Relaxed crystal structures

PbZrO3 (Pbam), relaxed in HSE06:
{"group": "Pbam", "cell": {"a": 5.92, "b": 11.797, "c": 8.21}, "sites": [["Pb", "4g", 0.1977, 0.1321, 0], ["Pb", "4h", 0.1884, 0.1257, 0.5], ["Zr", "8i", 0.2387, 0.3769, 0.2504], ["O", "4e", 0, 0, 0.2938], ["O", "4f", 0, 0.5, 0.267], ["O", "4g", 0.2, 0.8999, 0], ["O", "4h", 0.2231, 0.8463, 0.5], ["O", "8i", 0.0329, 0.2386, 0.2227]]}

CaCO3 (Pnma), relaxed in HSE06:
{"group": "Pnma", "cell": {"a": 5.767, "b": 4.964, "c": 7.97}, "sites": [["Ca", "4c", 0.241, 0.25, 0.085], ["C", "4c", 0.0834, 0.25, 0.7385], ["O", "4c", 0.0922, 0.25, 0.5789], ["O", "8d", 0.0858, 0.0272, 0.8196]]}

SrTeO3 (P21/m), relaxed in HSE06:
{"group": "P2_1/m", "cell": {"a": 4.333, "b": 5.772, "c": 6.919, "beta": 105.35}, "sites": [["Sr", "2e", 0.168, 0.25, 0.3285], ["Te", "2e", 0.4235, 0.25, 0.8532], ["O", "2e", 0.8679, 0.25, 0.8868], ["O", "4f", 0.3193, 0.0091, 0.6682]]}
